Relaxed structures from a DFT study of these cases:
- a layer of atomic O on the Al-terminated γ-TiAl(110) surface; indices of the four-atom cell, 4.4 O atoms/nm²
- subsurface interstitial O under the Al-terminated γ-TiAl(110) surface; indices of the four-atom cell
- inward diffusion of O at the Al-terminated γ-TiAl(110) surface; indices of the four-atom cell
- outward diffusion of O at the Al-terminated γ-TiAl(110) surface; indices of the four-atom cell
- the transition state for diffusion of O into the Al-terminated γ-TiAl(110) surface; indices of the four-atom cell

They can include metastable forms, forms that only their symmetry keeps from distorting, and reference structures, such as a clean host or a free molecule. Many lattices were held, and may come from another functional. Learned potentials proposed many of the starting structures, and made any amorphous part.

A slab (30 Al, 3 O and 24 Ti atoms), relaxed in rev-vdW-DF2 with the first 18 atoms held:
57
Lattice="8.5959 0 0 -2.7507 7.9604 0 0 0 24.7" pbc="T T F"
Al 4.298 0 5.5
Al -0.459 1.327 5.5
Al 3.381 2.654 5.5
Al -1.375 3.98 5.5
Al 2.464 5.307 5.5
Al -2.292 6.634 5.5
Ti 1.92 0.663 6.904
Ti 5.759 1.99 6.904
Ti 1.003 3.317 6.904
Ti 4.842 4.644 6.904
Ti 0.086 5.97 6.904
Ti 3.925 7.297 6.904
Al 4.298 0 8.307
Al -0.459 1.327 8.307
Al 3.381 2.654 8.307
Al -1.375 3.98 8.307
Al 2.464 5.307 8.307
Al -2.292 6.634 8.307
Ti 1.923 0.666 9.738
Ti 5.752 1.989 9.739
Ti 1.005 3.318 9.728
Ti 4.839 4.642 9.721
Ti 0.086 5.97 9.718
Ti 3.925 7.298 9.728
Al 4.296 0.01 11.122
Al -0.456 1.329 11.133
Al 3.379 2.643 11.133
Al 7.221 3.965 11.111
Al 2.462 5.303 11.105
Al -2.292 6.644 11.105
Ti 5.767 1.991 12.548
Ti 1.009 3.315 12.507
Ti 4.839 4.64 12.464
Ti 0.08 5.966 12.457
Ti 3.924 7.295 12.497
Ti 1.929 0.666 12.554
Al 4.283 0.018 13.936
Al -1.362 3.957 13.906
Al 2.443 5.279 13.894
Al 6.285 6.656 13.914
Al -0.444 1.307 13.969
Al 3.388 2.633 13.962
Ti 4.883 4.63 15.208
Ti 0.044 5.954 15.185
Ti 3.832 7.263 15.287
Ti 1.09 3.313 15.441
Ti 1.958 0.666 15.532
Ti 5.937 2.05 15.502
Al 6.19 6.576 16.627
Al 8.159 1.106 16.709
Al -1.381 4.194 16.685
Al 2.431 5.388 16.657
Al 1.602 7.861 16.681
Al 3.574 2.756 16.836
O 3.061 1.064 17.176
O 7.123 2.48 17.19
O 2.072 3.689 17.181

A slab (30 Al, 3 O and 24 Ti atoms), relaxed in rev-vdW-DF2 with the first 18 atoms held:
57
Lattice="8.5959 0 0 -2.7507 7.9604 0 0 0 24.7" pbc="T T F"
Al 4.298 0 5.5
Al -0.459 1.327 5.5
Al 3.381 2.654 5.5
Al -1.375 3.98 5.5
Al 2.464 5.307 5.5
Al -2.292 6.634 5.5
Ti 1.92 0.663 6.904
Ti 5.759 1.99 6.904
Ti 1.003 3.317 6.904
Ti 4.842 4.644 6.904
Ti 0.086 5.97 6.904
Ti 3.925 7.297 6.904
Al 4.298 0 8.307
Al -0.459 1.327 8.307
Al 3.381 2.654 8.307
Al -1.375 3.98 8.307
Al 2.464 5.307 8.307
Al -2.292 6.634 8.307
Ti 1.924 0.666 9.733
Ti 5.755 1.988 9.731
Ti 1.003 3.318 9.724
Ti 4.842 4.645 9.731
Ti 0.084 5.968 9.738
Ti 3.922 7.297 9.726
Al 4.305 0.004 11.122
Al 8.128 1.322 11.114
Al 3.393 2.658 11.119
Al 7.205 3.979 11.118
Al 2.472 5.312 11.116
Al 6.302 6.636 11.115
Ti 1.941 0.678 12.511
Ti 0.99 3.32 12.465
Ti 4.839 4.646 12.537
Ti 0.094 5.971 12.517
Ti 3.915 7.294 12.517
Ti 5.753 1.991 12.553
Al 8.125 1.338 13.901
Al 3.409 2.631 13.926
Al 7.187 3.985 13.928
Al 2.479 5.333 13.936
Al -2.284 6.629 13.872
Al 4.311 0.02 13.956
Ti 1.002 3.329 15.157
Ti 1.863 0.589 15.292
Ti 0.03 5.999 15.296
Ti 4.772 4.559 15.402
Ti 3.956 7.366 15.355
Ti 5.832 2.018 15.536
O 1.478 2.034 16.735
O 0.511 4.572 16.738
O 4.62 6.073 16.688
Al 1.565 7.935 16.662
Al -0.337 1.382 16.795
Al 3.301 2.616 16.809
Al -1.293 4.011 16.774
Al -2.228 6.648 16.757
Al 2.275 5.271 16.97

A slab (30 Al, 3 O and 24 Ti atoms), relaxed in rev-vdW-DF2 with the first 18 atoms held:
57
Lattice="8.5959 0 0 -2.7507 7.9604 0 0 0 24.7" pbc="T T F"
Al 4.298 0 5.5
Al -0.459 1.327 5.5
Al 3.381 2.654 5.5
Al -1.375 3.98 5.5
Al 2.464 5.307 5.5
Al -2.292 6.634 5.5
Ti 1.92 0.663 6.904
Ti 5.759 1.99 6.904
Ti 1.003 3.317 6.904
Ti 4.842 4.644 6.904
Ti 0.086 5.97 6.904
Ti 3.925 7.297 6.904
Al 4.298 0 8.307
Al -0.459 1.327 8.307
Al 3.381 2.654 8.307
Al -1.375 3.98 8.307
Al 2.464 5.307 8.307
Al -2.292 6.634 8.307
Ti 1.919 0.662 9.74
Ti 5.752 1.987 9.732
Ti 1.008 3.321 9.728
Ti 4.835 4.64 9.723
Ti 0.089 5.971 9.72
Ti 3.929 7.302 9.739
Al 4.293 0.004 11.124
Al -0.45 1.327 11.124
Al 3.37 2.647 11.123
Al -1.375 3.98 11.099
Al 2.466 5.313 11.111
Al 6.298 6.643 11.116
Ti 5.764 1.989 12.489
Ti 1.006 3.327 12.518
Ti 4.822 4.646 12.488
Ti 0.097 5.978 12.469
Ti 3.919 7.303 12.545
Ti 1.911 0.666 12.56
Al -0.437 1.307 13.946
Al 3.36 2.68 13.934
Al 7.217 3.95 13.857
Al 2.462 5.31 13.939
Al -2.307 6.682 13.894
Al 1.532 7.95 13.952
Ti 5.785 1.959 15.225
Ti 0.013 5.859 15.21
Ti 4.927 4.78 15.256
Ti 0.922 3.307 15.404
Ti 3.871 7.309 15.442
Ti 2.014 0.787 15.523
Al 2.419 5.294 16.642
Al 8.103 1.31 16.663
O 5.314 3.283 16.705
O -0.451 7.106 16.718
Al 3.468 2.945 16.824
Al 7.135 3.921 16.774
Al -2.29 6.647 16.76
Al 1.464 7.758 16.895
O 3.369 1.288 17.321

A slab (30 Al, 3 O and 24 Ti atoms), relaxed in rev-vdW-DF2 with the first 18 atoms held:
57
Lattice="8.5959 0 0 -2.7507 7.9604 0 0 0 24.7" pbc="T T F"
Al 4.298 0 5.5
Al -0.459 1.327 5.5
Al 3.381 2.654 5.5
Al -1.375 3.98 5.5
Al 2.464 5.307 5.5
Al -2.292 6.634 5.5
Ti 1.92 0.663 6.904
Ti 5.759 1.99 6.904
Ti 1.003 3.317 6.904
Ti 4.842 4.644 6.904
Ti 0.086 5.97 6.904
Ti 3.925 7.297 6.904
Al 4.298 0 8.307
Al -0.459 1.327 8.307
Al 3.381 2.654 8.307
Al -1.375 3.98 8.307
Al 2.464 5.307 8.307
Al -2.292 6.634 8.307
Ti 1.914 0.661 9.731
Ti 5.762 1.99 9.725
Ti 0.999 3.314 9.735
Ti 4.844 4.643 9.723
Ti 0.088 5.971 9.73
Ti 3.93 7.297 9.744
Al 8.134 1.32 11.128
Al 3.374 2.651 11.106
Al -1.37 3.982 11.113
Al 2.466 5.308 11.122
Al 6.299 6.634 11.123
Al 1.557 7.958 11.117
Ti 1.902 0.659 12.501
Ti 5.776 1.99 12.494
Ti 0.993 3.314 12.534
Ti 4.826 4.638 12.485
Ti 0.113 5.976 12.505
Ti 3.929 7.296 12.578
Al 3.371 2.695 13.865
Al 7.224 3.945 13.906
Al 6.289 6.662 13.916
Al 1.566 7.918 13.912
Al 8.13 1.311 13.973
Al 2.463 5.32 13.953
Ti 2.045 0.769 15.247
Ti 5.677 1.891 15.25
Ti 4.856 4.74 15.231
Ti 0.029 5.898 15.243
Ti 1.014 3.315 15.421
Ti 3.944 7.306 15.662
Al -0.403 1.465 16.7
O 5.242 3.301 16.698
Al 2.424 5.29 16.66
Al 3.418 2.718 16.755
Al 7.075 3.912 16.821
O -0.421 7.316 16.751
Al 1.436 7.908 16.821
Al -2.116 6.519 16.859
O 5.261 7.735 17.278

A slab (30 Al, 3 O and 24 Ti atoms), relaxed in rev-vdW-DF2 with the first 18 atoms held:
57
Lattice="8.5959 0 0 -2.7507 7.9604 0 0 0 24.7" pbc="T T F"
Al 4.298 0 5.5
Al -0.459 1.327 5.5
Al 3.381 2.654 5.5
Al -1.375 3.98 5.5
Al 2.464 5.307 5.5
Al -2.292 6.634 5.5
Ti 1.92 0.663 6.904
Ti 5.759 1.99 6.904
Ti 1.003 3.317 6.904
Ti 4.842 4.644 6.904
Ti 0.086 5.97 6.904
Ti 3.925 7.297 6.904
Al 4.298 0 8.307
Al -0.459 1.327 8.307
Al 3.381 2.654 8.307
Al -1.375 3.98 8.307
Al 2.464 5.307 8.307
Al -2.292 6.634 8.307
Ti 1.924 0.672 9.725
Ti 5.761 1.99 9.734
Ti 0.999 3.318 9.742
Ti 4.838 4.642 9.727
Ti 0.094 5.968 9.724
Ti 3.92 7.295 9.735
Al 8.136 1.323 11.124
Al 3.382 2.654 11.121
Al 7.213 3.978 11.123
Al 2.471 5.307 11.145
Al -2.273 6.638 11.093
Al 1.545 7.959 11.121
Ti 1.893 0.671 12.5
Ti 5.765 1.989 12.521
Ti 0.985 3.293 12.539
Ti 4.818 4.623 12.515
Ti 0.058 5.939 12.505
Ti 3.908 7.317 12.533
Al 3.38 2.682 13.939
Al -1.343 3.914 13.921
Al -2.046 6.73 13.938
Al 1.568 7.89 13.911
Al -0.442 1.344 13.963
Al 2.317 5.242 13.981
O 4.813 6.159 13.976
Ti 1.976 0.723 15.315
Ti 5.697 1.83 15.312
Ti 4.847 4.673 15.361
Ti -0.028 5.794 15.389
Ti 0.961 3.26 15.506
Ti 3.902 7.224 15.528
Al 8.141 1.255 16.681
Al 2.464 5.251 16.669
Al 3.473 2.664 16.816
O 5.362 3.304 16.768
Al 7.191 3.863 16.831
O -0.284 7.292 16.808
Al 1.521 7.883 16.812
Al -2.146 6.701 16.87

A slab (30 Al, 3 O and 24 Ti atoms), relaxed in rev-vdW-DF2 with the first 18 atoms held:
57
Lattice="8.5959 0 0 -2.7507 7.9604 0 0 0 24.7" pbc="T T F"
Al 4.298 0 5.5
Al -0.459 1.327 5.5
Al 3.381 2.654 5.5
Al -1.375 3.98 5.5
Al 2.464 5.307 5.5
Al -2.292 6.634 5.5
Ti 1.92 0.663 6.904
Ti 5.759 1.99 6.904
Ti 1.003 3.317 6.904
Ti 4.842 4.644 6.904
Ti 0.086 5.97 6.904
Ti 3.925 7.297 6.904
Al 4.298 0 8.307
Al -0.459 1.327 8.307
Al 3.381 2.654 8.307
Al -1.375 3.98 8.307
Al 2.464 5.307 8.307
Al -2.292 6.634 8.307
Ti 1.921 0.662 9.718
Ti 5.761 1.99 9.727
Ti 1.006 3.32 9.73
Ti 4.839 4.643 9.738
Ti 0.091 5.974 9.74
Ti 3.921 7.295 9.734
Al -0.459 1.326 11.114
Al 3.382 2.652 11.099
Al -1.377 3.987 11.122
Al 2.469 5.308 11.136
Al 6.296 6.624 11.118
Al 1.553 7.958 11.126
Ti 1.912 0.654 12.49
Ti 5.761 1.985 12.497
Ti 1.011 3.33 12.528
Ti 0.115 5.981 12.523
Ti 3.922 7.291 12.539
Ti 4.816 4.629 12.553
Al -0.445 1.319 13.905
Al 3.368 2.662 13.87
Al -1.369 3.967 13.885
Al -2.282 6.663 13.884
Al 1.569 7.935 13.937
Al 2.477 5.297 13.99
Ti 1.926 0.705 15.242
Ti 5.833 1.909 15.256
Ti 0.068 5.871 15.345
Ti 0.88 3.278 15.392
Ti 4.994 4.829 15.357
Ti 3.946 7.295 15.472
O 2.789 2.452 15.692
Al 8.121 1.301 16.64
O 5.368 3.305 16.676
O -0.392 7.354 16.745
Al 7.225 3.944 16.762
Al 2.482 5.295 16.757
Al -2.223 6.711 16.807
Al 1.49 7.904 16.939
Al 3.655 2.792 17.314

A slab (30 Al, 3 O and 24 Ti atoms), relaxed in rev-vdW-DF2 with the first 18 atoms held:
57
Lattice="8.5959 0 0 -2.7507 7.9604 0 0 0 24.7" pbc="T T F"
Al 4.298 0 5.5
Al -0.459 1.327 5.5
Al 3.381 2.654 5.5
Al -1.375 3.98 5.5
Al 2.464 5.307 5.5
Al -2.292 6.634 5.5
Ti 1.92 0.663 6.904
Ti 5.759 1.99 6.904
Ti 1.003 3.317 6.904
Ti 4.842 4.644 6.904
Ti 0.086 5.97 6.904
Ti 3.925 7.297 6.904
Al 4.298 0 8.307
Al -0.459 1.327 8.307
Al 3.381 2.654 8.307
Al -1.375 3.98 8.307
Al 2.464 5.307 8.307
Al -2.292 6.634 8.307
Ti 1.917 0.662 9.732
Ti 5.762 1.992 9.729
Ti 1 3.313 9.732
Ti 4.85 4.64 9.726
Ti 0.083 5.968 9.73
Ti 3.931 7.301 9.735
Al -0.456 1.329 11.123
Al 3.369 2.65 11.114
Al -1.363 3.989 11.139
Al 2.475 5.318 11.098
Al -2.292 6.632 11.128
Al 1.543 7.957 11.117
Ti 1.898 0.656 12.523
Ti 5.748 1.983 12.496
Ti 1.005 3.305 12.544
Ti 4.779 4.623 12.489
Ti 0.098 5.972 12.537
Ti 3.907 7.313 12.537
Al 4.305 0.023 13.907
Al 3.403 2.68 13.921
Al 7.066 3.923 13.906
Al 6.284 6.665 13.918
Al -0.467 1.364 13.967
O 0.962 4.763 14.029
Al 2.679 5.418 13.959
Ti 1.95 0.805 15.316
Ti 5.661 1.906 15.338
Ti 4.856 4.753 15.328
Ti -0.115 5.837 15.399
Ti 3.866 7.339 15.485
Ti 0.96 3.361 15.572
Al 8.119 1.346 16.676
Al 3.426 2.759 16.813
O 5.283 3.339 16.806
Al 7.114 3.916 16.802
Al 2.501 5.361 16.759
Al -2.278 6.748 16.791
O -0.364 7.334 16.755
Al 1.47 7.918 16.781

A slab (30 Al, 3 O and 24 Ti atoms), relaxed in rev-vdW-DF2 with the first 18 atoms held:
57
Lattice="8.5959 0 0 -2.7507 7.9604 0 0 0 24.7" pbc="T T F"
Al 4.298 0 5.5
Al -0.459 1.327 5.5
Al 3.381 2.654 5.5
Al -1.375 3.98 5.5
Al 2.464 5.307 5.5
Al -2.292 6.634 5.5
Ti 1.92 0.663 6.904
Ti 5.759 1.99 6.904
Ti 1.003 3.317 6.904
Ti 4.842 4.644 6.904
Ti 0.086 5.97 6.904
Ti 3.925 7.297 6.904
Al 4.298 0 8.307
Al -0.459 1.327 8.307
Al 3.381 2.654 8.307
Al -1.375 3.98 8.307
Al 2.464 5.307 8.307
Al -2.292 6.634 8.307
Ti 1.915 0.662 9.734
Ti 5.76 1.989 9.719
Ti 1.011 3.313 9.734
Ti 4.835 4.641 9.726
Ti 0.093 5.978 9.723
Ti 3.927 7.296 9.743
Al 4.301 0.003 11.119
Al 8.129 1.323 11.12
Al 3.388 2.657 11.138
Al -1.354 3.99 11.089
Al 2.459 5.31 11.128
Al 6.295 6.63 11.122
Ti 1.882 0.654 12.504
Ti 5.769 1.972 12.502
Ti 0.958 3.291 12.528
Ti 4.819 4.668 12.511
Ti 0.074 5.979 12.507
Ti 3.917 7.299 12.561
Al 3.243 2.65 13.923
Al -1.149 4.043 13.936
Al -2.289 6.699 13.938
Al 1.542 7.956 13.914
Al -0.442 1.325 13.959
O 5.713 3.455 13.974
Al 2.457 5.307 13.955
Ti 1.931 0.75 15.323
Ti 5.643 1.905 15.348
Ti 4.857 4.769 15.329
Ti 0.033 5.936 15.341
Ti 0.955 3.324 15.493
Ti 3.905 7.316 15.482
Al 8.096 1.356 16.674
Al 2.452 5.333 16.667
Al 3.458 2.766 16.795
O 5.344 3.373 16.778
Al -2.228 6.722 16.822
O -0.366 7.366 16.811
Al 1.483 7.913 16.826
Al 7.184 3.978 16.869

A slab (30 Al, 3 O and 24 Ti atoms), relaxed in rev-vdW-DF2 with the first 18 atoms held:
57
Lattice="8.5959 0 0 -2.7507 7.9604 0 0 0 24.7" pbc="T T F"
Al 4.298 0 5.5
Al -0.459 1.327 5.5
Al 3.381 2.654 5.5
Al -1.375 3.98 5.5
Al 2.464 5.307 5.5
Al -2.292 6.634 5.5
Ti 1.92 0.663 6.904
Ti 5.759 1.99 6.904
Ti 1.003 3.317 6.904
Ti 4.842 4.644 6.904
Ti 0.086 5.97 6.904
Ti 3.925 7.297 6.904
Al 4.298 0 8.307
Al -0.459 1.327 8.307
Al 3.381 2.654 8.307
Al -1.375 3.98 8.307
Al 2.464 5.307 8.307
Al -2.292 6.634 8.307
Ti 1.922 0.666 9.727
Ti 5.755 1.982 9.726
Ti 1.007 3.315 9.731
Ti 4.851 4.647 9.723
Ti 0.085 5.972 9.748
Ti 3.924 7.302 9.731
Al 4.292 0.003 11.112
Al -0.457 1.33 11.138
Al 3.363 2.635 11.107
Al -1.36 3.967 11.129
Al 2.453 5.302 11.103
Al -2.297 6.648 11.13
Ti 1.92 0.651 12.532
Ti 5.737 1.949 12.509
Ti 4.719 4.584 12.488
Ti 0.19 6.006 12.523
Ti 3.863 7.301 12.539
Ti 1.024 3.341 12.573
O 6.061 5.084 13.846
Al 8.127 1.33 13.983
Al 3.387 2.682 13.959
Al -1.263 3.792 13.968
Al 2.498 5.305 14.005
Al -2.326 6.874 13.989
Al 1.557 7.937 13.958
Ti 2.004 0.767 15.352
Ti 5.686 1.873 15.393
Ti 4.915 4.746 15.418
Ti 0.129 5.901 15.372
Ti 1.014 3.327 15.527
Ti 3.884 7.306 15.567
Al -0.449 1.325 16.705
Al 2.466 5.297 16.735
O 5.288 3.328 16.832
Al -2.182 6.731 16.834
O -0.329 7.306 16.825
Al 3.437 2.708 16.86
Al 7.182 3.908 16.863
Al 1.495 7.911 16.87

A slab (30 Al, 3 O and 24 Ti atoms), relaxed in rev-vdW-DF2 with the first 18 atoms held:
57
Lattice="8.5959 0 0 -2.7507 7.9604 0 0 0 24.7" pbc="T T F"
Al 4.298 0 5.5
Al -0.459 1.327 5.5
Al 3.381 2.654 5.5
Al -1.375 3.98 5.5
Al 2.464 5.307 5.5
Al -2.292 6.634 5.5
Ti 1.92 0.663 6.904
Ti 5.759 1.99 6.904
Ti 1.003 3.317 6.904
Ti 4.842 4.644 6.904
Ti 0.086 5.97 6.904
Ti 3.925 7.297 6.904
Al 4.298 0 8.307
Al -0.459 1.327 8.307
Al 3.381 2.654 8.307
Al -1.375 3.98 8.307
Al 2.464 5.307 8.307
Al -2.292 6.634 8.307
Ti 1.909 0.634 9.717
Ti 5.72 1.967 9.723
Ti 0.98 3.345 9.728
Ti 4.821 4.647 9.736
Ti 0.08 5.969 9.746
Ti 3.907 7.285 9.736
Al 7.994 1.273 11.145
Al 3.575 2.723 11.144
Al 7.226 3.958 11.144
Al 2.473 5.336 11.145
Al 6.296 6.64 11.141
Al 1.573 7.938 11.14
O 1.83 2.125 11.159
Ti 0.095 5.957 12.536
Ti 1.901 0.618 12.569
Ti 5.726 1.963 12.565
Ti 0.982 3.329 12.618
Ti 4.809 4.647 12.552
Ti 3.904 7.281 12.59
Al 7.213 3.942 13.948
Al -2.301 6.661 13.95
Al 1.544 7.924 13.949
Al -0.453 1.327 13.98
Al 3.39 2.698 13.983
Al 2.459 5.304 13.992
Ti 1.976 0.769 15.348
Ti 4.911 4.749 15.348
Ti 0.013 5.87 15.331
Ti 5.694 1.888 15.355
Ti 0.994 3.321 15.517
Ti 3.918 7.298 15.499
Al 8.128 1.324 16.692
Al 2.458 5.31 16.698
Al 3.443 2.727 16.841
O 5.293 3.32 16.801
Al 7.148 3.913 16.831
Al -2.23 6.705 16.825
O -0.376 7.296 16.787
Al 1.475 7.889 16.829

A slab (30 Al, 3 O and 24 Ti atoms), relaxed in rev-vdW-DF2 with the first 18 atoms held:
57
Lattice="8.5959 0 0 -2.7507 7.9604 0 0 0 24.7" pbc="T T F"
Al 4.298 0 5.5
Al -0.459 1.327 5.5
Al 3.381 2.654 5.5
Al -1.375 3.98 5.5
Al 2.464 5.307 5.5
Al -2.292 6.634 5.5
Ti 1.92 0.663 6.904
Ti 5.759 1.99 6.904
Ti 1.003 3.317 6.904
Ti 4.842 4.644 6.904
Ti 0.086 5.97 6.904
Ti 3.925 7.297 6.904
Al 4.298 0 8.307
Al -0.459 1.327 8.307
Al 3.381 2.654 8.307
Al -1.375 3.98 8.307
Al 2.464 5.307 8.307
Al -2.292 6.634 8.307
Ti 1.871 0.643 9.726
Ti 5.739 2.011 9.72
Ti 0.984 3.326 9.743
Ti 4.832 4.638 9.745
Ti 0.071 5.964 9.729
Ti 3.917 7.26 9.725
Al 3.378 2.638 11.14
Al -1.365 4.013 11.139
Al 2.459 5.324 11.148
Al -2.275 6.616 11.141
Al 1.403 7.926 11.138
O 6.595 0.785 11.16
Al -0.266 1.41 11.153
Ti 4.816 4.649 12.536
Ti 0.075 5.963 12.55
Ti 1.862 0.644 12.566
Ti 5.744 2.025 12.569
Ti 0.987 3.327 12.587
Ti 3.913 7.275 12.624
Al 3.369 2.684 13.945
Al 7.222 3.945 13.943
Al 1.556 7.929 13.932
Al -0.445 1.332 14.029
Al 2.456 5.302 13.996
Al 6.291 6.664 13.954
Ti 5.687 1.871 15.347
Ti 4.9 4.738 15.329
Ti 0.012 5.861 15.333
Ti 1.993 0.756 15.352
Ti 1.004 3.309 15.506
Ti 3.917 7.28 15.529
Al -0.455 1.318 16.711
Al 2.456 5.293 16.699
Al 3.447 2.718 16.827
O 5.301 3.313 16.781
Al 7.153 3.906 16.826
Al -2.223 6.694 16.837
O -0.366 7.285 16.794
Al 1.48 7.878 16.836

A slab (30 Al, 3 O and 24 Ti atoms), relaxed in rev-vdW-DF2 with the first 18 atoms held:
57
Lattice="8.5959 0 0 -2.7507 7.9604 0 0 0 24.7" pbc="T T F"
Al 4.298 0 5.5
Al -0.459 1.327 5.5
Al 3.381 2.654 5.5
Al -1.375 3.98 5.5
Al 2.464 5.307 5.5
Al -2.292 6.634 5.5
Ti 1.92 0.663 6.904
Ti 5.759 1.99 6.904
Ti 1.003 3.317 6.904
Ti 4.842 4.644 6.904
Ti 0.086 5.97 6.904
Ti 3.925 7.297 6.904
Al 4.298 0 8.307
Al -0.459 1.327 8.307
Al 3.381 2.654 8.307
Al -1.375 3.98 8.307
Al 2.464 5.307 8.307
Al -2.292 6.634 8.307
Ti 1.914 0.662 9.717
Ti 5.765 1.992 9.717
Ti 1.003 3.318 9.735
Ti 4.846 4.646 9.742
Ti 0.082 5.968 9.742
Ti 3.925 7.296 9.735
Al -0.459 1.327 11.109
Al 3.382 2.665 11.107
Al -1.373 3.985 11.128
Al 2.464 5.307 11.13
Al 6.301 6.63 11.128
Al 1.546 7.95 11.107
Ti 1.915 0.671 12.465
Ti 5.763 1.984 12.466
Ti 1.014 3.319 12.532
Ti 4.843 4.649 12.543
Ti 0.084 5.966 12.544
Ti 3.914 7.296 12.533
Al -0.458 1.328 13.923
Al 3.384 2.709 13.881
Al 7.23 3.926 13.917
Al -2.301 6.69 13.917
Al 1.544 7.907 13.881
Al 2.464 5.308 13.968
Ti 2.02 0.786 15.221
Ti 5.658 1.869 15.221
Ti 1.038 3.328 15.415
Ti 4.937 4.745 15.425
Ti -0.01 5.87 15.43
Ti 3.892 7.289 15.415
Al -0.457 1.329 16.619
Al 2.465 5.309 16.679
Al 3.427 2.693 16.766
O 5.247 3.228 16.776
Al 7.121 3.613 16.849
O -0.319 7.392 16.776
Al 1.501 7.924 16.764
O -1.828 5.309 16.932
Al -2.195 7.002 16.85

A slab (30 Al, 3 O and 24 Ti atoms), relaxed in rev-vdW-DF2 with the first 18 atoms held:
57
Lattice="8.5959 0 0 -2.7507 7.9604 0 0 0 24.7" pbc="T T F"
Al 4.298 0 5.5
Al -0.459 1.327 5.5
Al 3.381 2.654 5.5
Al -1.375 3.98 5.5
Al 2.464 5.307 5.5
Al -2.292 6.634 5.5
Ti 1.92 0.663 6.904
Ti 5.759 1.99 6.904
Ti 1.003 3.317 6.904
Ti 4.842 4.644 6.904
Ti 0.086 5.97 6.904
Ti 3.925 7.297 6.904
Al 4.298 0 8.307
Al -0.459 1.327 8.307
Al 3.381 2.654 8.307
Al -1.375 3.98 8.307
Al 2.464 5.307 8.307
Al -2.292 6.634 8.307
Ti 1.916 0.663 9.744
Ti 5.76 1.99 9.726
Ti 1.013 3.317 9.739
Ti 4.836 4.646 9.709
Ti 0.093 5.974 9.721
Ti 3.925 7.294 9.736
Al 4.299 0.004 11.12
Al 3.382 2.637 11.113
Al -1.374 3.98 11.123
Al 2.46 5.315 11.102
Al 6.301 6.626 11.14
Al 8.128 1.327 11.16
Ti 1.909 0.667 12.543
Ti 1.093 3.341 12.525
Ti 4.755 4.642 12.478
Ti 0.144 5.981 12.503
Ti 5.707 1.981 12.57
Ti 3.894 7.264 12.558
Al -1.374 4.146 13.826
Al 3.407 2.65 13.948
Al 6.304 6.622 13.943
Al 1.553 7.868 13.938
Al -0.401 1.176 14.019
Al 2.471 5.275 13.98
O 6.829 2.412 14.19
Ti 2 0.689 15.333
Ti 4.863 4.694 15.349
Ti 0.059 5.778 15.334
Ti 5.621 1.617 15.52
Ti 1.139 3.259 15.49
Ti 3.927 7.179 15.614
Al -0.38 1.255 16.744
O 5.4 3.261 16.676
Al 2.477 5.202 16.739
Al 3.43 2.615 16.822
Al 7.243 3.87 16.813
O -0.347 7.231 16.796
Al -2.175 6.612 16.875
Al 1.471 7.749 16.908

A slab (30 Al, 3 O and 24 Ti atoms), relaxed in rev-vdW-DF2 with the first 18 atoms held:
57
Lattice="8.5959 0 0 -2.7507 7.9604 0 0 0 24.7" pbc="T T F"
Al 4.298 0 5.5
Al -0.459 1.327 5.5
Al 3.381 2.654 5.5
Al -1.375 3.98 5.5
Al 2.464 5.307 5.5
Al -2.292 6.634 5.5
Ti 1.92 0.663 6.904
Ti 5.759 1.99 6.904
Ti 1.003 3.317 6.904
Ti 4.842 4.644 6.904
Ti 0.086 5.97 6.904
Ti 3.925 7.297 6.904
Al 4.298 0 8.307
Al -0.459 1.327 8.307
Al 3.381 2.654 8.307
Al -1.375 3.98 8.307
Al 2.464 5.307 8.307
Al -2.292 6.634 8.307
Ti 1.923 0.665 9.74
Ti 0.984 3.306 9.734
Ti 4.831 4.645 9.701
Ti 0.096 5.982 9.715
Ti 3.927 7.297 9.731
Ti 5.77 1.994 9.774
Al 4.322 0.033 11.133
Al 3.391 2.63 11.129
Al 7.208 3.974 11.111
Al 2.458 5.301 11.095
Al 6.299 6.631 11.116
Al 8.12 1.325 11.155
Ti 4.773 4.658 12.422
Ti 1.928 0.625 12.502
Ti 1.005 3.273 12.528
Ti 0.145 5.998 12.451
Ti 3.901 7.311 12.542
Ti 5.777 2.041 12.745
Al -1.209 4.082 13.758
Al 3.331 2.604 13.911
Al 2.46 5.244 13.916
Al 6.3 6.586 13.897
Al 1.535 7.865 13.928
Al -0.368 1.219 13.966
O 6.319 3.071 14.804
Ti 4.834 4.535 15.243
Ti 1.976 0.623 15.345
Ti 0.095 5.812 15.28
Ti 1.108 3.229 15.449
Ti 3.928 7.185 15.474
Ti 5.423 1.582 15.669
Al 7.074 3.692 16.612
Al 8.149 1.211 16.667
Al 2.465 5.191 16.652
Al 6.325 6.503 16.725
O -0.452 7.13 16.816
Al 3.314 2.628 16.911
O 5.129 3.189 16.926
Al 1.368 7.648 16.975

A slab (30 Al, 3 O and 24 Ti atoms), relaxed in rev-vdW-DF2 with the first 18 atoms held:
57
Lattice="8.5959 0 0 -2.7507 7.9604 0 0 0 24.7" pbc="T T F"
Al 4.298 0 5.5
Al -0.459 1.327 5.5
Al 3.381 2.654 5.5
Al -1.375 3.98 5.5
Al 2.464 5.307 5.5
Al -2.292 6.634 5.5
Ti 1.92 0.663 6.904
Ti 5.759 1.99 6.904
Ti 1.003 3.317 6.904
Ti 4.842 4.644 6.904
Ti 0.086 5.97 6.904
Ti 3.925 7.297 6.904
Al 4.298 0 8.307
Al -0.459 1.327 8.307
Al 3.381 2.654 8.307
Al -1.375 3.98 8.307
Al 2.464 5.307 8.307
Al -2.292 6.634 8.307
Ti 1.915 0.658 9.74
Ti 5.765 1.99 9.741
Ti 0.998 3.311 9.731
Ti 4.843 4.643 9.728
Ti 0.084 5.969 9.719
Ti 3.933 7.299 9.734
Al 4.306 0.008 11.118
Al 8.133 1.324 11.137
Al 3.384 2.646 11.124
Al -1.373 3.978 11.102
Al 2.465 5.306 11.112
Al 6.299 6.633 11.126
Ti 1.891 0.65 12.524
Ti 0.992 3.301 12.531
Ti 4.844 4.647 12.5
Ti 0.095 5.976 12.489
Ti 3.93 7.3 12.537
Ti 5.786 2.003 12.556
Al 3.372 2.661 13.888
Al -1.361 3.972 13.881
Al 2.453 5.308 13.9
Al 6.286 6.656 13.938
Al 1.539 7.929 13.882
Al 8.126 1.333 13.992
Ti 0.099 5.933 15.238
Ti 1.946 0.753 15.346
Ti 4.766 4.713 15.259
Ti 5.609 1.796 15.361
Ti 1.125 3.351 15.399
Ti 3.904 7.289 15.47
O -0.781 4.2 15.701
Al 2.485 5.324 16.644
O 5.233 3.326 16.677
Al 8.12 1.33 16.752
Al 3.378 2.678 16.764
O -0.352 7.226 16.751
Al 1.479 7.878 16.818
Al -2.234 6.687 16.944
Al 6.951 3.829 17.315
